Relaxed surfaces of ScTi3Sn7SbO16 (P2/m)

Miller indices refer to the conventional cell with roughly a = 8.5 Å, b = 12.0 Å, c = 8.6 Å, beta = 89.9°. A slab's termination, or an adsorbate's site, needn't be the most stable one. Unless it was free, the lattice is the bulk crystal's, which may come from another functional.

A (120) slab (160 O, 10 Sb, 10 Sc, 70 Sn and 30 Ti atoms), relaxed in r2SCAN with the first 56 atoms held:
280
Lattice="8.4436 0 0 0.2411 21.1003 0 0 0 38.7535" pbc="T T F"
O 1.459 0.393 17.309
O 2.876 5.601 17.304
O 3.262 2.93 17.361
O 1.567 10.842 17.368
O 3.392 13.441 17.388
O 3.03 16.131 17.35
O 1.079 18.447 17.417
O 0.959 8.042 17.628
Sb 7.035 2.413 17.717
Sn 7.267 13.037 17.666
Sn 3.192 18.195 17.669
Sn 3.071 7.717 17.774
Ti 4.403 14.971 18.136
Sc 0.241 20.228 18.11
Ti 4.282 4.436 18.157
Ti 0.121 9.716 18.164
Sn 7.407 17.027 18.517
Sn 2.912 1.129 18.6
Sn 7.286 6.508 18.562
Sn 3.026 11.635 18.63
O 7.313 0.802 18.825
O 5.103 6.083 18.787
O 5.224 16.665 18.833
O 5.689 3.222 18.94
O 7.118 8.57 18.931
O 7.559 11.255 18.892
O 5.776 13.823 18.938
O 7.226 19.028 19.005
O 1.459 2.072 19.749
O 2.909 7.277 19.816
O 1.567 12.531 19.823
O 2.996 17.878 19.814
O 3.461 4.436 19.921
O 1.126 9.845 19.862
O 1.372 20.299 19.928
O 3.582 15.017 19.966
Sn 5.659 9.465 20.123
Sn 1.278 4.073 20.237
Sn 1.398 14.593 20.192
Sn 5.773 19.971 20.154
Sc 8.444 0.872 20.644
Ti 4.282 6.129 20.618
Ti 8.564 11.384 20.589
Ti 4.403 16.665 20.597
Sn 5.613 13.383 20.98
Sb 1.649 18.688 21.037
Sn 5.493 2.905 21.085
Sn 1.417 8.064 21.088
O 7.726 13.058 21.125
O 7.605 2.653 21.336
O 5.655 4.97 21.403
O 5.292 7.659 21.366
O 7.118 10.259 21.386
O 5.423 18.17 21.393
O 7.226 20.707 21.445
O 5.809 15.5 21.45
O 3.709 9.426 7.28
O 3.796 20.055 7.329
O 1.496 14.871 7.392
O 1.203 4.124 7.49
O 1.451 11.625 7.645
Sn 3.477 11.423 7.676
O 3.312 17.261 7.651
O 1.281 1.253 7.835
Sn 8.34 5.785 7.834
O 3.039 6.692 7.75
Sn 3.385 0.931 7.858
Sb 0.258 16.338 7.89
Ti 4.095 8.022 8.322
Sn 7.321 10.11 8.307
Sc 0.533 13.147 8.301
Ti 4.263 18.637 8.32
Sn 7.448 20.691 8.355
Ti 0.416 2.656 8.466
Sn 3.267 15.426 8.512
Sn 2.931 4.834 8.612
O 5.717 7.26 8.838
O 5.927 17.959 8.814
O 7.734 14.953 8.875
O 7.284 1.579 8.963
O 7.532 4.265 9.054
O 7.418 12.021 9.063
O 5.493 10.008 9.276
O 5.631 20.676 9.275
O 1.447 16.512 9.558
O 1.261 5.836 9.657
O 3.195 11.169 9.939
O 3.048 0.555 9.958
Sn 5.731 2.531 10.119
O 1.197 2.992 10.092
O 3.377 8.346 10.087
O 1.445 13.485 10.099
O 3.51 18.879 10.068
Sn 5.869 13.002 10.191
Sn 1.267 7.906 10.278
Sn 1.4 18.568 10.359
Ti 4.482 9.923 10.743
Ti 8.406 4.517 10.774
Sn 5.554 6.579 10.803
Sc 0.187 15.073 10.801
Sn 5.765 17.234 10.801
Ti 4.609 20.505 10.768
Sb 1.794 11.829 11.171
Sn 1.542 1.148 11.293
O 7.616 6.185 11.258
O 7.833 16.916 11.419
O 7.101 3.36 11.523
O 7.242 13.818 11.549
O 5.33 0.9 11.649
O 5.482 11.382 11.64
O 5.785 19.178 11.634
O 5.703 8.602 11.676
O 1.463 7.588 12.278
O 1.627 18.064 12.331
O 0.978 4.547 12.406
O 3.048 12.783 12.384
O 2.913 2.2 12.471
O 3.341 10.153 12.48
O 3.463 20.66 12.522
O 1.133 15.231 12.62
Sn 3.085 4.255 12.736
Sb 7.084 9.502 12.794
Sn 3.238 14.892 12.839
Sn 7.299 20.139 12.751
Sc 8.51 6.267 13.16
Ti 8.634 16.86 13.18
Ti 4.271 1.006 13.253
Ti 4.394 11.575 13.276
Sn 7.23 3.021 13.628
Sn 2.98 8.273 13.585
Sn 7.38 13.605 13.631
Sn 3.128 18.78 13.63
O 5.105 2.731 13.943
O 7.413 7.917 13.925
O 5.242 13.249 13.89
O 7.252 15.688 13.954
O 7.665 18.372 13.959
O 7.095 5.039 14.067
O 5.778 10.33 14.056
O 5.855 20.927 14.073
O 1.581 9.212 14.808
O 2.874 3.948 14.879
O 3.046 14.453 14.872
O 1.252 16.999 14.869
O 1.693 19.668 14.884
O 1.236 6.346 14.956
O 3.579 11.609 15.031
O 3.451 1.088 15.099
Sn 5.655 6.025 15.22
Sn 5.805 16.624 15.167
Sn 1.278 0.634 15.264
Sn 1.397 11.216 15.307
Ti 0.264 18.527 15.649
Ti 4.272 2.721 15.688
Sc 0.124 8.019 15.714
Ti 4.411 13.3 15.704
Sb 1.528 4.755 16.097
Sn 1.545 15.236 16.13
Sn 5.738 20.531 16.117
Sn 5.615 10.06 16.2
O 7.853 20.197 16.192
O 7.729 9.805 16.408
O 5.417 14.825 16.443
O 7.261 17.39 16.448
O 5.696 1.56 16.528
O 5.303 4.239 16.477
O 7.113 6.749 16.516
O 5.784 12.131 16.48
O 1.571 14.352 22.238
O 2.989 19.541 22.226
O 1.424 3.71 22.306
O 3.268 6.275 22.311
O 2.9 8.97 22.274
O 0.956 11.296 22.346
O 3.381 16.861 22.276
Sn 2.946 0.569 22.637
O 0.832 0.903 22.561
Sn 7.139 5.864 22.624
Sn 3.07 11.04 22.553
Sb 7.156 16.346 22.656
Ti 4.274 7.801 23.05
Sc 8.561 13.081 23.04
Ti 8.421 2.573 23.104
Ti 4.413 18.379 23.065
Sn 7.288 9.884 23.447
Sn 3.029 15.075 23.534
Sn 7.407 20.467 23.49
Sn 2.879 4.476 23.587
O 5.106 9.491 23.723
O 5.234 20.012 23.655
O 7.449 14.754 23.797
O 6.991 1.432 23.869
O 7.433 4.102 23.885
O 5.639 6.648 23.881
O 7.104 11.888 23.946
O 5.811 17.153 23.875
O 2.829 0.173 24.68
O 2.907 10.77 24.697
O 1.59 16.061 24.686
O 1.019 2.728 24.794
O 1.433 5.413 24.799
O 1.272 13.184 24.829
O 3.579 18.369 24.81
O 3.443 7.852 24.863
Sn 5.557 2.32 25.123
Sn 1.305 7.495 25.122
Sn 1.455 18.079 25.125
Sn 5.705 12.828 25.168
Ti 4.291 9.525 25.478
Ti 4.413 20.094 25.5
Ti 0.051 4.24 25.574
Sc 0.175 14.834 25.593
Sn 5.447 6.209 25.914
Sn 1.386 0.961 26.003
Sb 1.601 11.598 25.96
Sn 5.6 16.846 26.018
O 7.552 5.87 26.133
O 5.221 0.44 26.231
O 5.344 10.947 26.273
O 7.707 16.553 26.348
O 5.771 18.901 26.283
O 7.058 3.036 26.422
O 5.637 8.317 26.37
O 7.221 13.512 26.475
O 2.9 1.922 27.12
O 3.203 9.719 27.113
O 2.982 12.498 27.077
O 3.354 20.2 27.105
O 1.443 7.283 27.204
O 1.584 17.741 27.231
O 0.852 4.184 27.334
O 1.069 14.916 27.496
Sn 7.143 19.952 27.461
Sb 6.891 9.271 27.582
Ti 4.076 0.595 27.985
Sn 2.92 3.866 27.953
Sc 8.498 6.028 27.953
Ti 4.203 11.177 28.01
Sn 3.131 14.522 27.951
Ti 0.279 16.584 27.979
Sn 7.284 2.532 28.394
Sn 7.418 13.195 28.476
Sn 2.816 8.098 28.562
Sn 2.954 18.569 28.635
O 5.175 2.221 28.685
O 7.24 7.616 28.655
O 5.307 12.754 28.667
O 7.488 18.109 28.661
O 5.49 9.931 28.815
O 5.636 20.546 28.795
O 7.423 15.264 29.096
O 7.238 4.589 29.196
O 3.053 0.424 29.478
O 3.191 11.092 29.478
O 1.267 9.079 29.69
O 1.153 16.836 29.699
O 1.401 19.522 29.79
O 2.758 3.141 29.94
O 0.951 6.147 29.879
O 2.968 13.84 29.915
Sn 5.753 16.266 30.142
Sn 5.418 5.674 30.242
Ti 8.269 18.444 30.288
Sn 1.236 0.41 30.398
Ti 4.422 2.463 30.433
Sn 1.363 10.99 30.447
Ti 4.589 13.078 30.432
Sc 8.152 7.954 30.452
Sb 8.427 4.762 30.864
Sn 0.344 15.315 30.919
O 7.404 19.848 30.919
Sn 5.3 20.169 30.895
O 5.646 14.408 31.003
O 5.373 3.84 31.102
O 7.234 9.475 31.109
Sn 5.207 9.677 31.077
O 7.482 16.976 31.264
O 4.889 1.045 31.425
O 7.188 6.229 31.362
O 4.976 11.675 31.474

A (221) slab (128 O, 8 Sb, 8 Sc, 56 Sn and 24 Ti atoms), relaxed in r2SCAN with the first 68 atoms held:
224
Lattice="14.7856 0 0 -5.2478 18.3648 0 0 0 27.9461" pbc="T T F"
O 4.205 16.315 11.767
O -0.632 7.052 11.903
O 10.331 0.719 12.025
O 7.858 2.711 12.117
O 0.238 9.947 12.103
O -2.186 11.899 12.156
O 6.858 5.089 12.597
O -3.131 14.266 12.557
O 9.231 16.218 12.61
O 4.386 7.081 12.688
O 0.563 0.748 12.811
O 5.264 9.85 12.947
O 5.338 2.714 13.124
Sc 8.294 18.009 13.142
Ti 8.558 4.243 13.159
O 11.847 5.802 13.177
Ti 3.578 8.842 13.178
O 10.104 11.885 13.184
Ti -1.437 13.431 13.173
O 1.783 14.96 13.207
Sn 3.284 2.997 13.426
Sn 7.95 12.15 13.357
O 6.39 17.198 13.414
Sb -1.779 7.393 13.474
O 0.333 12.704 13.523
Sn 2.936 16.706 13.498
O 10.394 3.534 13.553
O 1.828 8.075 13.553
O 2.741 10.595 13.647
O 12.696 1.462 13.735
Sn 3.971 12.269 13.848
Sn -0.829 3.108 13.885
Sn 8.862 7.811 13.915
Sn -1.111 17.006 13.944
Sn 10.648 1.359 14.002
Sn 0.675 10.554 14.031
Sn 5.567 6.096 14.099
Sn 10.367 15.257 14.061
O -3.158 16.902 14.211
O 6.797 7.77 14.299
Sn 6.602 1.659 14.448
O 9.205 5.661 14.423
O 7.709 10.29 14.394
O -0.856 14.831 14.393
O 3.148 1.167 14.532
Sb 11.317 10.972 14.473
Sn 6.254 15.368 14.52
Sn 1.588 6.215 14.589
O 7.755 3.405 14.739
Sc 1.244 0.356 14.805
Ti 10.975 4.934 14.774
O -0.566 6.48 14.762
Ti 5.959 9.523 14.769
O -2.309 12.563 14.77
Ti 0.979 14.122 14.787
O 4.2 15.651 14.822
O 4.274 8.515 14.999
O 8.975 17.617 15.135
O 0.307 2.147 15.336
O 5.152 11.284 15.258
O 2.679 13.276 15.349
O 12.668 4.099 15.389
O 11.724 6.466 15.79
O 9.3 8.418 15.843
O 1.68 15.653 15.829
O -0.793 17.646 15.921
O 10.17 11.312 16.044
O 5.333 2.05 16.179
Sn 3.932 14.362 7.302
Sn -0.895 5.087 7.364
O -0.113 3.076 7.68
O 4.634 12.377 7.678
O 1.868 14.09 7.749
Sn 10.245 3.618 7.872
O 11.88 4.778 7.916
O 12.642 7.313 8.026
Sn 0.398 12.754 7.989
O 2.805 16.797 8.109
Sn 6.582 16.825 8.248
O 13.002 0.032 8.326
Sn 6.48 3.015 8.402
O 4.577 3.807 8.38
Sn 11.171 12.226 8.367
O 9.321 13.039 8.462
Sc 0.995 16.005 8.453
O 9.472 5.388 8.621
Ti 11.027 6.71 8.56
Sb 1.816 7.382 8.559
O 3.146 8.764 8.57
O 2.825 1.661 8.708
Ti 1.153 2.447 8.717
O 7.533 10.924 8.721
O -0.578 14.508 8.721
O 10.134 8.249 8.793
Ti 5.87 11.731 8.763
O -0.07 17.489 9.042
O 4.337 14.991 9.317
O -0.329 5.668 9.381
O 1.97 3.871 9.544
O 0.507 8.46 9.601
O 6.704 13.131 9.621
Ti 3.748 2.967 9.695
O 5.219 17.651 9.685
Sn 12.887 1.365 9.813
Sc -1.337 7.48 9.828
Sn 2.942 10.423 9.766
Ti 8.415 12.186 9.763
Ti 3.455 16.732 9.753
O 7.013 4.283 9.969
O 5.027 10.712 10.049
O -2.966 13.509 9.966
O 0.332 1.474 10.09
O 5.54 2.129 10.202
Sn 8.15 6.036 10.158
O 10.349 11.352 10.205
Sb -1.793 15.105 10.164
O 11.593 6.58 10.333
O 1.772 15.837 10.338
O 7.888 0.1 10.392
O 2.197 6.57 10.476
O -2.205 9.303 10.461
Sn 9.119 1.717 10.645
Sn 10.475 9.143 10.645
Sn 4.406 6.471 10.668
Sn -0.957 10.914 10.69
Sn 8.855 15.646 10.663
Sn 0.529 18.315 10.79
O 6.753 15.671 10.948
Sn 0.789 4.931 10.96
Sn 5.283 14.185 10.991
Sb 1.688 0.471 11.241
O 4.397 4.357 11.175
Sn 6.486 9.556 11.201
O 9.185 13.541 11.242
O 7.607 18.143 11.209
Sn 11.443 4.719 11.364
O 3.013 9.055 11.374
Sn 1.559 14.021 11.372
O 7.701 11.222 11.51
O 2.879 1.993 11.554
Ti 6.112 3.586 11.584
O 9.383 5.068 11.612
Sc 1.143 8.22 11.613
Ti 10.856 12.786 11.579
O -0.624 14.28 11.551
Ti 5.851 17.342 11.556
Sc 8.395 10.144 16.333
O 0.154 13.297 16.334
Ti 3.687 1.023 16.39
O 10.162 4.085 16.395
Ti -1.318 5.579 16.367
O 1.836 7.143 16.436
Ti 3.426 14.778 16.362
O 6.659 16.371 16.393
Sn 7.979 4.344 16.574
O 6.524 9.31 16.572
Sn -1.905 13.646 16.582
O 1.931 0.222 16.737
O 0.353 4.824 16.704
Sn 3.052 8.809 16.745
Sb 7.85 17.894 16.706
O 5.141 14.007 16.771
O 2.785 2.694 16.998
Sn 4.255 4.18 16.956
Sn 8.749 13.433 16.986
Sn 9.009 0.049 17.156
Sn 0.683 2.719 17.283
Sn 10.495 7.451 17.256
Sn -0.938 9.222 17.301
Sn 5.131 11.894 17.278
Sn 0.419 16.648 17.301
O 11.743 9.061 17.485
O 7.341 11.795 17.47
O 7.766 2.528 17.608
O -2.055 11.785 17.613
O 1.649 18.265 17.554
O -0.811 7.013 17.741
O 3.998 16.236 17.744
Sb 11.33 3.26 17.782
Sn 1.388 12.328 17.788
O 4.511 7.653 17.897
O 9.206 16.891 17.857
O 12.503 4.856 17.98
O 2.524 14.082 17.977
Sc 10.875 10.885 18.118
Sn -3.35 17 18.133
Ti 6.082 1.633 18.193
Ti 1.123 6.179 18.183
Sn 6.595 7.942 18.18
O 4.319 0.714 18.261
O 2.834 5.233 18.325
O 9.031 9.905 18.345
Ti 5.79 15.397 18.251
O 7.568 14.494 18.402
O 5.201 3.374 18.629
O 9.867 12.697 18.566
O 9.608 0.876 18.905
O 10.116 3.857 19.225
Ti 3.668 6.634 19.183
O 2.005 7.441 19.225
O -0.596 10.116 19.153
Ti 8.385 15.918 19.229
O 6.713 16.704 19.238
O 0.066 12.976 19.325
O 6.392 9.601 19.376
Sb 7.722 10.983 19.387
Ti -1.49 11.655 19.386
Sc 8.543 2.359 19.493
O 0.217 5.326 19.484
Sn 3.058 15.35 19.544
Sn -1.633 6.139 19.579
O 4.961 14.558 19.566
O -3.464 18.333 19.62
Sn 2.955 1.54 19.698
O 6.733 1.568 19.837
O -3.105 11.052 19.92
Sn 9.14 5.611 19.957
O -2.342 13.587 20.031
Sn -0.707 14.747 20.074
O 7.67 4.275 20.197
O 4.904 5.988 20.268
O 9.651 15.289 20.266
Sn 5.606 4.002 20.644
Sn 10.433 13.278 20.582
